Relaxed structures from a DFT study of an adlayer of acac on Ru(10-15)

They can include metastable forms and reference structures, such as a clean host or a free molecule. Learned potentials proposed many of the starting structures, and made any amorphous part.

A slab (C5H7O2Ru100), relaxed in rev-vdW-DF2 with the first 50 atoms held:
114
Lattice="14.2115 0 0 -6.4626 11.9131 0 0 0 27.5" pbc="T T F"
Ru 7.378 0.919 6
Ru 6.086 3.301 6
Ru 4.793 5.684 6
Ru 3.501 8.067 6
Ru 2.208 10.449 6
Ru 0.273 0.148 6.134
Ru -1.02 2.53 6.134
Ru -2.312 4.913 6.134
Ru -3.605 7.296 6.134
Ru -4.897 9.678 6.134
Ru 4.793 1.058 6.803
Ru 3.501 3.441 6.803
Ru 2.208 5.824 6.803
Ru 0.916 8.206 6.803
Ru -0.377 10.589 6.803
Ru 11.899 0.287 6.937
Ru 10.607 2.67 6.937
Ru 9.314 5.053 6.937
Ru 8.022 7.435 6.937
Ru 6.729 9.818 6.937
Ru 2.208 1.198 7.607
Ru 0.916 3.581 7.607
Ru -0.377 5.963 7.607
Ru -1.669 8.346 7.607
Ru -2.962 10.729 7.607
Ru 9.314 0.427 7.741
Ru 8.022 2.81 7.741
Ru 6.729 5.192 7.741
Ru 5.437 7.575 7.741
Ru 4.144 9.957 7.741
Ru -0.377 1.338 8.41
Ru -1.669 3.72 8.41
Ru -2.962 6.103 8.41
Ru -4.254 8.485 8.41
Ru -5.547 10.868 8.41
Ru 6.729 0.567 8.544
Ru 5.437 2.949 8.544
Ru 4.144 5.332 8.544
Ru 2.852 7.714 8.544
Ru 1.559 10.097 8.544
Ru 11.25 1.477 9.214
Ru 9.957 3.86 9.214
Ru 8.665 6.242 9.214
Ru 7.372 8.625 9.214
Ru 6.08 11.008 9.214
Ru 4.144 0.706 9.348
Ru 2.852 3.089 9.348
Ru 1.559 5.471 9.348
Ru 0.267 7.854 9.348
Ru -1.026 10.237 9.348
Ru 8.677 1.621 10.013
Ru 7.379 4.004 10.014
Ru 6.087 6.386 10.014
Ru 4.797 8.773 10.013
Ru 3.506 11.154 10.013
Ru 1.568 0.848 10.117
Ru 0.274 3.233 10.117
Ru -1.017 5.614 10.113
Ru -2.307 7.998 10.112
Ru -3.603 10.38 10.114
Ru 6.078 1.758 10.798
Ru 4.785 4.139 10.801
Ru 3.494 6.521 10.798
Ru 2.202 8.904 10.798
Ru 0.908 11.288 10.797
Ru 13.169 0.976 10.935
Ru 11.879 3.368 10.945
Ru 8.007 10.503 10.946
Ru 10.591 5.752 10.953
Ru 9.304 8.124 10.953
Ru 0.891 6.649 11.65
Ru -1.697 11.419 11.649
Ru 10.585 1.115 11.745
Ru 3.475 1.888 11.651
Ru 9.294 3.497 11.721
Ru 2.184 4.267 11.651
Ru 8.003 5.883 11.707
Ru 6.708 8.265 11.721
Ru -0.404 9.033 11.654
Ru 5.415 10.646 11.745
Ru 0.872 2.018 12.332
Ru -0.432 4.406 12.335
Ru -1.69 6.799 12.322
Ru -2.979 9.176 12.322
Ru -4.301 11.536 12.336
Ru 7.968 1.243 12.474
Ru 6.674 3.624 12.477
Ru 5.382 6.004 12.477
Ru 4.092 8.388 12.474
Ru 2.799 10.772 12.473
Ru 12.59 2.192 13.089
Ru 11.304 4.585 13.119
Ru 8.714 9.357 13.117
Ru 7.409 11.743 13.089
Ru 5.487 1.432 13.235
Ru 4.194 3.816 13.238
Ru 2.9 6.2 13.235
Ru 10.024 6.981 13.155
Ru 1.607 8.581 13.236
Ru 0.314 10.962 13.235
O 10.187 5.465 14.728
O 8.847 7.94 14.73
H 8.994 3.057 15.116
H 6.173 8.243 15.114
C 9.232 5.117 15.544
C 8.033 7.328 15.545
C 9.244 3.692 15.988
C 8.224 6 15.954
C 6.843 8.112 15.987
H 10.256 3.405 16.311
H 7.151 9.12 16.305
H 7.485 5.599 16.645
H 8.521 3.5 16.79
H 6.291 7.613 16.791

A slab (C5H7O2Ru100), relaxed in rev-vdW-DF2 with the first 50 atoms held:
114
Lattice="14.2115 0 0 -6.4626 11.9131 0 0 0 27.5" pbc="T T F"
Ru 7.378 0.919 6
Ru 6.086 3.301 6
Ru 4.793 5.684 6
Ru 3.501 8.067 6
Ru 2.208 10.449 6
Ru 0.273 0.148 6.134
Ru -1.02 2.53 6.134
Ru -2.312 4.913 6.134
Ru -3.605 7.296 6.134
Ru -4.897 9.678 6.134
Ru 4.793 1.058 6.803
Ru 3.501 3.441 6.803
Ru 2.208 5.824 6.803
Ru 0.916 8.206 6.803
Ru -0.377 10.589 6.803
Ru 11.899 0.287 6.937
Ru 10.607 2.67 6.937
Ru 9.314 5.053 6.937
Ru 8.022 7.435 6.937
Ru 6.729 9.818 6.937
Ru 2.208 1.198 7.607
Ru 0.916 3.581 7.607
Ru -0.377 5.963 7.607
Ru -1.669 8.346 7.607
Ru -2.962 10.729 7.607
Ru 9.314 0.427 7.741
Ru 8.022 2.81 7.741
Ru 6.729 5.192 7.741
Ru 5.437 7.575 7.741
Ru 4.144 9.957 7.741
Ru -0.377 1.338 8.41
Ru -1.669 3.72 8.41
Ru -2.962 6.103 8.41
Ru -4.254 8.485 8.41
Ru -5.547 10.868 8.41
Ru 6.729 0.567 8.544
Ru 5.437 2.949 8.544
Ru 4.144 5.332 8.544
Ru 2.852 7.714 8.544
Ru 1.559 10.097 8.544
Ru 11.25 1.477 9.214
Ru 9.957 3.86 9.214
Ru 8.665 6.242 9.214
Ru 7.372 8.625 9.214
Ru 6.08 11.008 9.214
Ru 4.144 0.706 9.348
Ru 2.852 3.089 9.348
Ru 1.559 5.471 9.348
Ru 0.267 7.854 9.348
Ru -1.026 10.237 9.348
Ru 8.673 1.621 10.009
Ru 7.378 4.005 10.01
Ru 6.092 6.388 10.015
Ru 4.799 8.769 10.014
Ru 3.504 11.149 10.012
Ru 1.566 0.856 10.12
Ru 0.276 3.229 10.117
Ru -1.019 5.614 10.116
Ru -2.312 8.003 10.114
Ru -3.601 10.376 10.117
Ru 6.077 1.757 10.799
Ru 4.788 4.14 10.798
Ru 3.496 6.52 10.797
Ru 2.201 8.908 10.797
Ru 0.909 11.29 10.797
Ru 11.895 3.354 10.943
Ru 10.597 5.759 10.939
Ru 8 10.508 10.936
Ru 13.169 0.976 10.95
Ru 9.293 8.119 10.953
Ru 3.476 1.885 11.648
Ru 0.892 6.652 11.646
Ru -0.403 9.039 11.65
Ru 10.595 1.114 11.714
Ru 9.295 3.497 11.71
Ru 2.182 4.264 11.654
Ru 8.014 5.879 11.724
Ru 6.708 8.259 11.745
Ru 5.417 10.648 11.74
Ru -1.697 11.417 11.651
Ru 0.852 2.012 12.346
Ru -0.377 4.403 12.317
Ru -1.672 6.839 12.31
Ru -3.014 9.163 12.335
Ru -4.291 11.553 12.327
Ru 7.965 1.242 12.471
Ru 6.675 3.622 12.474
Ru 5.384 6.007 12.473
Ru 4.089 8.386 12.473
Ru 2.798 10.771 12.472
Ru 11.342 4.592 13.113
Ru 10.018 6.95 13.149
Ru 8.695 9.378 13.091
Ru 7.435 11.696 13.097
Ru 5.488 1.433 13.235
Ru 12.568 2.252 13.158
Ru 4.19 3.816 13.234
Ru 2.896 6.196 13.235
Ru 1.607 8.579 13.235
Ru 0.317 10.96 13.235
H 9.172 2.503 14.841
O 11.824 2.406 14.984
C 11.051 3.522 15.039
O 10.008 6.456 15.144
C -2.447 4.765 15.265
C -2.955 6.104 15.334
H 9.03 4.207 15.392
C 9.628 3.29 15.46
H -1.384 4.663 15.499
H -2.309 8.159 15.476
H -0.97 6.966 15.583
C -2.016 7.169 15.849
H 9.63 2.939 16.508
H -2.093 7.177 16.951

A slab (C5H7O2Ru100), relaxed in rev-vdW-DF2 with the first 50 atoms held:
114
Lattice="14.2115 0 0 -6.4626 11.9131 0 0 0 27.5" pbc="T T F"
Ru 7.378 0.919 6
Ru 6.086 3.301 6
Ru 4.793 5.684 6
Ru 3.501 8.067 6
Ru 2.208 10.449 6
Ru 0.273 0.148 6.134
Ru -1.02 2.53 6.134
Ru -2.312 4.913 6.134
Ru -3.605 7.296 6.134
Ru -4.897 9.678 6.134
Ru 4.793 1.058 6.803
Ru 3.501 3.441 6.803
Ru 2.208 5.824 6.803
Ru 0.916 8.206 6.803
Ru -0.377 10.589 6.803
Ru 11.899 0.287 6.937
Ru 10.607 2.67 6.937
Ru 9.314 5.053 6.937
Ru 8.022 7.435 6.937
Ru 6.729 9.818 6.937
Ru 2.208 1.198 7.607
Ru 0.916 3.581 7.607
Ru -0.377 5.963 7.607
Ru -1.669 8.346 7.607
Ru -2.962 10.729 7.607
Ru 9.314 0.427 7.741
Ru 8.022 2.81 7.741
Ru 6.729 5.192 7.741
Ru 5.437 7.575 7.741
Ru 4.144 9.957 7.741
Ru -0.377 1.338 8.41
Ru -1.669 3.72 8.41
Ru -2.962 6.103 8.41
Ru -4.254 8.485 8.41
Ru -5.547 10.868 8.41
Ru 6.729 0.567 8.544
Ru 5.437 2.949 8.544
Ru 4.144 5.332 8.544
Ru 2.852 7.714 8.544
Ru 1.559 10.097 8.544
Ru 11.25 1.477 9.214
Ru 9.957 3.86 9.214
Ru 8.665 6.242 9.214
Ru 7.372 8.625 9.214
Ru 6.08 11.008 9.214
Ru 4.144 0.706 9.348
Ru 2.852 3.089 9.348
Ru 1.559 5.471 9.348
Ru 0.267 7.854 9.348
Ru -1.026 10.237 9.348
Ru 8.677 1.621 10.013
Ru 7.379 4.004 10.014
Ru 6.087 6.386 10.014
Ru 4.796 8.773 10.013
Ru 3.506 11.154 10.014
Ru 1.568 0.848 10.117
Ru 0.274 3.233 10.117
Ru -1.017 5.614 10.114
Ru -2.307 7.998 10.112
Ru -3.603 10.38 10.114
Ru 6.077 1.758 10.798
Ru 4.785 4.139 10.801
Ru 3.494 6.521 10.798
Ru 2.202 8.904 10.798
Ru 0.908 11.288 10.797
Ru 13.169 0.976 10.935
Ru 11.879 3.368 10.945
Ru 8.007 10.503 10.946
Ru 10.59 5.752 10.953
Ru 9.304 8.124 10.953
Ru 0.891 6.649 11.65
Ru -1.697 11.419 11.649
Ru 10.585 1.115 11.745
Ru 3.475 1.888 11.651
Ru 9.294 3.497 11.721
Ru 2.184 4.267 11.651
Ru 8.003 5.883 11.707
Ru 6.708 8.265 11.721
Ru -0.404 9.033 11.654
Ru 5.415 10.646 11.745
Ru 0.872 2.018 12.332
Ru -0.432 4.406 12.336
Ru -1.691 6.799 12.323
Ru -2.979 9.176 12.322
Ru -4.302 11.536 12.336
Ru 7.968 1.243 12.473
Ru 6.673 3.624 12.477
Ru 5.382 6.004 12.477
Ru 4.092 8.388 12.474
Ru 2.798 10.772 12.474
Ru 12.591 2.192 13.089
Ru 11.304 4.584 13.119
Ru 8.713 9.357 13.118
Ru 7.409 11.743 13.089
Ru 5.487 1.432 13.235
Ru 4.194 3.816 13.238
Ru 2.9 6.2 13.235
Ru 10.024 6.981 13.156
Ru 1.606 8.581 13.236
Ru 0.314 10.962 13.236
O 10.182 5.462 14.727
O 8.841 7.936 14.729
H 8.968 3.055 15.102
H 6.16 8.224 15.107
C 9.224 5.111 15.538
C 8.026 7.323 15.54
C 8.215 5.994 15.947
C 9.232 3.685 15.975
C 6.834 8.106 15.979
H 10.244 3.387 16.287
H 7.136 9.119 16.285
H 7.472 5.591 16.635
H 8.515 3.491 16.782
H 6.285 7.613 16.789

A slab (C5H7O2Ru100), relaxed in rev-vdW-DF2 with the first 50 atoms held:
114
Lattice="14.2115 0 0 -6.4626 11.9131 0 0 0 27.5" pbc="T T F"
Ru 7.378 0.919 6
Ru 6.086 3.301 6
Ru 4.793 5.684 6
Ru 3.501 8.067 6
Ru 2.208 10.449 6
Ru 0.273 0.148 6.134
Ru -1.02 2.53 6.134
Ru -2.312 4.913 6.134
Ru -3.605 7.296 6.134
Ru -4.897 9.678 6.134
Ru 4.793 1.058 6.803
Ru 3.501 3.441 6.803
Ru 2.208 5.824 6.803
Ru 0.916 8.206 6.803
Ru -0.377 10.589 6.803
Ru 11.899 0.287 6.937
Ru 10.607 2.67 6.937
Ru 9.314 5.053 6.937
Ru 8.022 7.435 6.937
Ru 6.729 9.818 6.937
Ru 2.208 1.198 7.607
Ru 0.916 3.581 7.607
Ru -0.377 5.963 7.607
Ru -1.669 8.346 7.607
Ru -2.962 10.729 7.607
Ru 9.314 0.427 7.741
Ru 8.022 2.81 7.741
Ru 6.729 5.192 7.741
Ru 5.437 7.575 7.741
Ru 4.144 9.957 7.741
Ru -0.377 1.338 8.41
Ru -1.669 3.72 8.41
Ru -2.962 6.103 8.41
Ru -4.254 8.485 8.41
Ru -5.547 10.868 8.41
Ru 6.729 0.567 8.544
Ru 5.437 2.949 8.544
Ru 4.144 5.332 8.544
Ru 2.852 7.714 8.544
Ru 1.559 10.097 8.544
Ru 11.25 1.477 9.214
Ru 9.957 3.86 9.214
Ru 8.665 6.242 9.214
Ru 7.372 8.625 9.214
Ru 6.08 11.008 9.214
Ru 4.144 0.706 9.348
Ru 2.852 3.089 9.348
Ru 1.559 5.471 9.348
Ru 0.267 7.854 9.348
Ru -1.026 10.237 9.348
Ru 8.672 1.617 10.01
Ru 7.376 4.006 10.01
Ru 6.089 6.39 10.015
Ru 4.798 8.771 10.014
Ru 3.506 11.152 10.015
Ru 1.568 0.851 10.115
Ru 0.274 3.232 10.115
Ru -1.02 5.613 10.124
Ru -2.311 7.997 10.115
Ru -3.601 10.381 10.115
Ru 6.082 1.759 10.798
Ru 4.787 4.139 10.798
Ru 3.497 6.522 10.797
Ru 2.202 8.908 10.797
Ru 0.908 11.289 10.798
Ru 11.895 3.35 10.927
Ru 10.586 5.761 10.927
Ru 7.999 10.507 10.942
Ru 13.169 0.984 10.956
Ru 9.297 8.12 10.957
Ru 0.885 6.65 11.65
Ru 10.601 1.122 11.718
Ru 3.472 1.887 11.651
Ru 9.284 3.494 11.703
Ru 2.177 4.269 11.654
Ru 8.014 5.891 11.718
Ru 6.712 8.265 11.743
Ru -0.405 9.03 11.653
Ru 5.418 10.649 11.742
Ru -1.696 11.415 11.651
Ru 0.888 2.018 12.329
Ru -0.396 4.406 12.319
Ru -1.694 6.8 12.319
Ru -2.995 9.185 12.327
Ru -4.296 11.551 12.327
Ru 7.964 1.242 12.475
Ru 6.675 3.62 12.476
Ru 5.383 6.005 12.473
Ru 4.091 8.389 12.473
Ru 2.798 10.771 12.473
Ru 11.211 4.541 13.102
Ru 8.704 9.373 13.096
Ru 7.431 11.716 13.097
Ru 5.485 1.434 13.234
Ru 12.606 2.254 13.162
Ru 4.189 3.818 13.236
Ru 2.897 6.198 13.235
Ru 10.047 6.958 13.159
Ru 1.606 8.579 13.235
Ru 0.316 10.96 13.237
H 9.231 2.465 14.82
H 8.309 4.224 14.791
O 12.473 2.535 15.153
C 11.291 3.151 15.152
C 11.275 4.598 15.248
C 10.097 5.446 15.162
O 10.279 6.764 15.156
H 10.41 1.214 15.268
C 10.11 2.255 15.443
H 8.022 5.867 15.396
C 8.687 4.997 15.475
H -1.992 5.091 15.503
H 9.816 2.368 16.501
H 8.64 4.601 16.503

A slab (C5H7O2Ru100), relaxed in rev-vdW-DF2 with the first 50 atoms held:
114
Lattice="14.2115 0 0 -6.4626 11.9131 0 0 0 27.5" pbc="T T F"
Ru 7.378 0.919 6
Ru 6.086 3.301 6
Ru 4.793 5.684 6
Ru 3.501 8.067 6
Ru 2.208 10.449 6
Ru 0.273 0.148 6.134
Ru -1.02 2.53 6.134
Ru -2.312 4.913 6.134
Ru -3.605 7.296 6.134
Ru -4.897 9.678 6.134
Ru 4.793 1.058 6.803
Ru 3.501 3.441 6.803
Ru 2.208 5.824 6.803
Ru 0.916 8.206 6.803
Ru -0.377 10.589 6.803
Ru 11.899 0.287 6.937
Ru 10.607 2.67 6.937
Ru 9.314 5.053 6.937
Ru 8.022 7.435 6.937
Ru 6.729 9.818 6.937
Ru 2.208 1.198 7.607
Ru 0.916 3.581 7.607
Ru -0.377 5.963 7.607
Ru -1.669 8.346 7.607
Ru -2.962 10.729 7.607
Ru 9.314 0.427 7.741
Ru 8.022 2.81 7.741
Ru 6.729 5.192 7.741
Ru 5.437 7.575 7.741
Ru 4.144 9.957 7.741
Ru -0.377 1.338 8.41
Ru -1.669 3.72 8.41
Ru -2.962 6.103 8.41
Ru -4.254 8.485 8.41
Ru -5.547 10.868 8.41
Ru 6.729 0.567 8.544
Ru 5.437 2.949 8.544
Ru 4.144 5.332 8.544
Ru 2.852 7.714 8.544
Ru 1.559 10.097 8.544
Ru 11.25 1.477 9.214
Ru 9.957 3.86 9.214
Ru 8.665 6.242 9.214
Ru 7.372 8.625 9.214
Ru 6.08 11.008 9.214
Ru 4.144 0.706 9.348
Ru 2.852 3.089 9.348
Ru 1.559 5.471 9.348
Ru 0.267 7.854 9.348
Ru -1.026 10.237 9.348
Ru 8.673 1.621 10.009
Ru 7.378 4.005 10.01
Ru 6.092 6.388 10.015
Ru 4.799 8.769 10.014
Ru 3.504 11.149 10.012
Ru 1.566 0.855 10.12
Ru 0.276 3.229 10.117
Ru -1.019 5.614 10.116
Ru -2.312 8.003 10.115
Ru -3.601 10.376 10.117
Ru 6.077 1.757 10.799
Ru 4.788 4.14 10.798
Ru 3.496 6.52 10.797
Ru 2.201 8.908 10.797
Ru 0.909 11.29 10.797
Ru 11.895 3.354 10.943
Ru 10.598 5.76 10.939
Ru 8 10.507 10.936
Ru 13.169 0.976 10.95
Ru 9.293 8.119 10.954
Ru 3.476 1.885 11.648
Ru 0.892 6.652 11.646
Ru -0.403 9.039 11.65
Ru 10.595 1.114 11.713
Ru 9.295 3.497 11.71
Ru 2.182 4.264 11.654
Ru 8.014 5.879 11.724
Ru 6.708 8.259 11.744
Ru 5.417 10.648 11.74
Ru -1.697 11.417 11.651
Ru 0.852 2.012 12.346
Ru -0.377 4.403 12.317
Ru -1.672 6.839 12.311
Ru -3.015 9.163 12.336
Ru -4.291 11.553 12.327
Ru 7.965 1.242 12.471
Ru 6.675 3.622 12.474
Ru 5.384 6.007 12.473
Ru 4.089 8.386 12.473
Ru 2.798 10.771 12.472
Ru 11.34 4.591 13.113
Ru 8.694 9.378 13.091
Ru 7.434 11.695 13.096
Ru 5.488 1.433 13.235
Ru 12.567 2.252 13.157
Ru 4.19 3.816 13.234
Ru 2.896 6.196 13.235
Ru 10.019 6.949 13.15
Ru 1.606 8.579 13.235
Ru 0.317 10.96 13.235
H 9.172 2.496 14.843
O 11.823 2.405 14.982
C 11.049 3.52 15.039
O 10.001 6.451 15.143
C -2.451 4.763 15.266
C -2.961 6.101 15.335
H 9.025 4.202 15.385
C 9.626 3.287 15.46
H -1.388 4.662 15.502
H -2.326 8.158 15.49
H -0.979 6.973 15.574
C -2.024 7.166 15.851
H 9.627 2.941 16.509
H -2.091 7.163 16.954

A slab (C10H14O4Ru100), relaxed in rev-vdW-DF2 with the first 50 atoms held:
128
Lattice="14.2115 0 0 -6.4626 11.9131 0 0 0 27.5" pbc="T T F"
Ru 7.378 0.919 6
Ru 6.086 3.301 6
Ru 4.793 5.684 6
Ru 3.501 8.067 6
Ru 2.208 10.449 6
Ru 0.273 0.148 6.134
Ru -1.02 2.53 6.134
Ru -2.312 4.913 6.134
Ru -3.605 7.296 6.134
Ru -4.897 9.678 6.134
Ru 4.793 1.058 6.803
Ru 3.501 3.441 6.803
Ru 2.208 5.824 6.803
Ru 0.916 8.206 6.803
Ru -0.377 10.589 6.803
Ru 11.899 0.287 6.937
Ru 10.607 2.67 6.937
Ru 9.314 5.053 6.937
Ru 8.022 7.435 6.937
Ru 6.729 9.818 6.937
Ru 2.208 1.198 7.607
Ru 0.916 3.581 7.607
Ru -0.377 5.963 7.607
Ru -1.669 8.346 7.607
Ru -2.962 10.729 7.607
Ru 9.314 0.427 7.741
Ru 8.022 2.81 7.741
Ru 6.729 5.192 7.741
Ru 5.437 7.575 7.741
Ru 4.144 9.957 7.741
Ru -0.377 1.338 8.41
Ru -1.669 3.72 8.41
Ru -2.962 6.103 8.41
Ru -4.254 8.485 8.41
Ru -5.547 10.868 8.41
Ru 6.729 0.567 8.544
Ru 5.437 2.949 8.544
Ru 4.144 5.332 8.544
Ru 2.852 7.714 8.544
Ru 1.559 10.097 8.544
Ru 11.25 1.477 9.214
Ru 9.957 3.86 9.214
Ru 8.665 6.242 9.214
Ru 7.372 8.625 9.214
Ru 6.08 11.008 9.214
Ru 4.144 0.706 9.348
Ru 2.852 3.089 9.348
Ru 1.559 5.471 9.348
Ru 0.267 7.854 9.348
Ru -1.026 10.237 9.348
Ru 8.669 1.624 9.999
Ru 7.386 4.006 10.015
Ru 6.086 6.387 10.012
Ru 4.795 8.771 10.013
Ru 3.506 11.153 10.01
Ru 1.573 0.848 10.12
Ru 0.283 3.231 10.127
Ru -1.011 5.613 10.125
Ru -2.307 7.999 10.119
Ru -3.598 10.381 10.111
Ru 6.083 1.76 10.796
Ru 4.786 4.141 10.797
Ru 3.493 6.524 10.799
Ru 2.201 8.904 10.797
Ru 0.911 11.292 10.795
Ru 13.188 0.977 10.939
Ru 11.88 3.366 10.945
Ru 10.588 5.748 10.961
Ru 9.297 8.138 10.953
Ru 8.012 10.502 10.954
Ru 2.186 4.276 11.649
Ru 0.899 6.655 11.649
Ru -0.401 9.039 11.645
Ru 10.566 1.112 11.723
Ru 3.475 1.888 11.651
Ru 9.3 3.509 11.731
Ru 7.999 5.888 11.712
Ru 6.707 8.265 11.71
Ru 5.416 10.653 11.714
Ru -1.695 11.417 11.656
Ru 0.912 1.984 12.32
Ru -1.727 6.834 12.321
Ru -2.987 9.183 12.325
Ru -4.275 11.556 12.324
Ru -0.434 4.417 12.363
Ru 7.972 1.244 12.472
Ru 6.674 3.627 12.474
Ru 5.382 6.007 12.476
Ru 4.09 8.39 12.476
Ru 2.799 10.773 12.472
Ru 12.593 2.149 13.138
Ru 11.329 4.593 13.149
Ru 9.997 6.996 13.113
Ru 7.424 11.723 13.116
Ru 5.486 1.437 13.235
Ru 4.196 3.819 13.235
Ru 2.907 6.205 13.238
Ru 1.609 8.581 13.234
Ru 8.728 9.364 13.158
Ru 0.319 10.969 13.235
O -1.111 4.558 14.434
O 8.877 7.833 14.733
O 7.539 10.313 14.752
C -0.936 3.266 14.882
H 1.219 3.4 14.891
O 10.337 3.957 14.854
H 7.56 5.43 14.996
H 9.094 1.563 15.095
H 4.965 10.819 15.077
C 12.152 2.458 15.315
C 10.781 2.839 15.321
C 0.403 3.05 15.544
C 7.893 7.456 15.5
C 6.699 9.67 15.517
H 0.567 1.989 15.777
H 12.406 1.566 15.892
C 9.743 1.935 15.913
C 7.875 6.017 15.884
C 6.872 8.334 15.897
C 5.505 10.447 15.968
H 8.887 5.668 16.136
H 10.175 1.076 16.44
H 0.441 3.635 16.48
H 6.104 7.914 16.546
H 5.833 11.327 16.546
H 9.097 2.512 16.592
H 4.824 9.844 16.581
H 7.175 5.815 16.704

A slab (C10H14O4Ru100), relaxed in rev-vdW-DF2 with the first 50 atoms held:
128
Lattice="14.2115 0 0 -6.4626 11.9131 0 0 0 27.5" pbc="T T F"
Ru 7.378 0.919 6
Ru 6.086 3.301 6
Ru 4.793 5.684 6
Ru 3.501 8.067 6
Ru 2.208 10.449 6
Ru 0.273 0.148 6.134
Ru -1.02 2.53 6.134
Ru -2.312 4.913 6.134
Ru -3.605 7.296 6.134
Ru -4.897 9.678 6.134
Ru 4.793 1.058 6.803
Ru 3.501 3.441 6.803
Ru 2.208 5.824 6.803
Ru 0.916 8.206 6.803
Ru -0.377 10.589 6.803
Ru 11.899 0.287 6.937
Ru 10.607 2.67 6.937
Ru 9.314 5.053 6.937
Ru 8.022 7.435 6.937
Ru 6.729 9.818 6.937
Ru 2.208 1.198 7.607
Ru 0.916 3.581 7.607
Ru -0.377 5.963 7.607
Ru -1.669 8.346 7.607
Ru -2.962 10.729 7.607
Ru 9.314 0.427 7.741
Ru 8.022 2.81 7.741
Ru 6.729 5.192 7.741
Ru 5.437 7.575 7.741
Ru 4.144 9.957 7.741
Ru -0.377 1.338 8.41
Ru -1.669 3.72 8.41
Ru -2.962 6.103 8.41
Ru -4.254 8.485 8.41
Ru -5.547 10.868 8.41
Ru 6.729 0.567 8.544
Ru 5.437 2.949 8.544
Ru 4.144 5.332 8.544
Ru 2.852 7.714 8.544
Ru 1.559 10.097 8.544
Ru 11.25 1.477 9.214
Ru 9.957 3.86 9.214
Ru 8.665 6.242 9.214
Ru 7.372 8.625 9.214
Ru 6.08 11.008 9.214
Ru 4.144 0.706 9.348
Ru 2.852 3.089 9.348
Ru 1.559 5.471 9.348
Ru 0.267 7.854 9.348
Ru -1.026 10.237 9.348
Ru 8.678 1.626 10.011
Ru 7.381 4.003 10.018
Ru 6.082 6.385 10.025
Ru 4.801 8.773 10.024
Ru 3.5 11.156 10.022
Ru 1.571 0.85 10.117
Ru 0.269 3.227 10.116
Ru -1.017 5.62 10.121
Ru -2.309 7.999 10.117
Ru -3.6 10.382 10.115
Ru 6.077 1.764 10.796
Ru 4.78 4.134 10.788
Ru 3.482 6.524 10.783
Ru 2.197 8.903 10.78
Ru 0.912 11.285 10.792
Ru 13.176 0.977 10.942
Ru 11.875 3.359 10.936
Ru 10.589 5.75 10.944
Ru 9.299 8.131 10.953
Ru 8.008 10.508 10.953
Ru 2.177 4.25 11.609
Ru 0.896 6.655 11.642
Ru 10.584 1.119 11.742
Ru 3.484 1.912 11.668
Ru 9.292 3.498 11.744
Ru 7.995 5.875 11.725
Ru 6.701 8.262 11.719
Ru -0.385 9.03 11.663
Ru 5.406 10.645 11.732
Ru -1.699 11.414 11.658
Ru 0.868 2.002 12.334
Ru -0.429 4.4 12.325
Ru -1.724 6.787 12.337
Ru -2.986 9.184 12.325
Ru -4.269 11.558 12.323
Ru 7.975 1.246 12.468
Ru 6.651 3.629 12.483
Ru 5.356 5.997 12.475
Ru 4.115 8.404 12.458
Ru 2.784 10.751 12.484
Ru 12.581 2.214 13.087
Ru 11.3 4.576 13.09
Ru 10.013 6.966 13.117
Ru 7.416 11.739 13.113
Ru 5.504 1.41 13.231
Ru 8.737 9.37 13.153
Ru 0.306 10.996 13.229
Ru 4.218 3.816 13.336
Ru 2.855 6.192 13.274
Ru 1.587 8.583 13.324
O 8.979 7.894 14.748
O 7.669 10.388 14.765
H 1.394 2.453 15.062
C 1.881 5.698 15.243
O 1.881 8.08 15.205
O 3.545 3.932 15.264
H 0.796 5.835 15.259
C 2.648 6.945 15.261
C 2.318 4.359 15.398
H 7.788 5.543 15.354
H 5.076 10.761 15.433
H 4.516 7.921 15.647
C 8.126 7.608 15.687
C 6.965 9.839 15.713
C 1.322 3.302 15.767
H 0.29 3.675 15.78
H 4.514 6.174 16.034
C 3.918 7.096 16.058
C 8.145 6.196 16.174
C 7.205 8.541 16.185
C 5.833 10.662 16.235
H 9.177 5.886 16.398
H 6.181 11.681 16.466
H 1.586 2.912 16.764
H 6.561 8.196 16.992
H 7.508 6.048 17.054
H 3.661 7.334 17.107
H 5.363 10.217 17.119
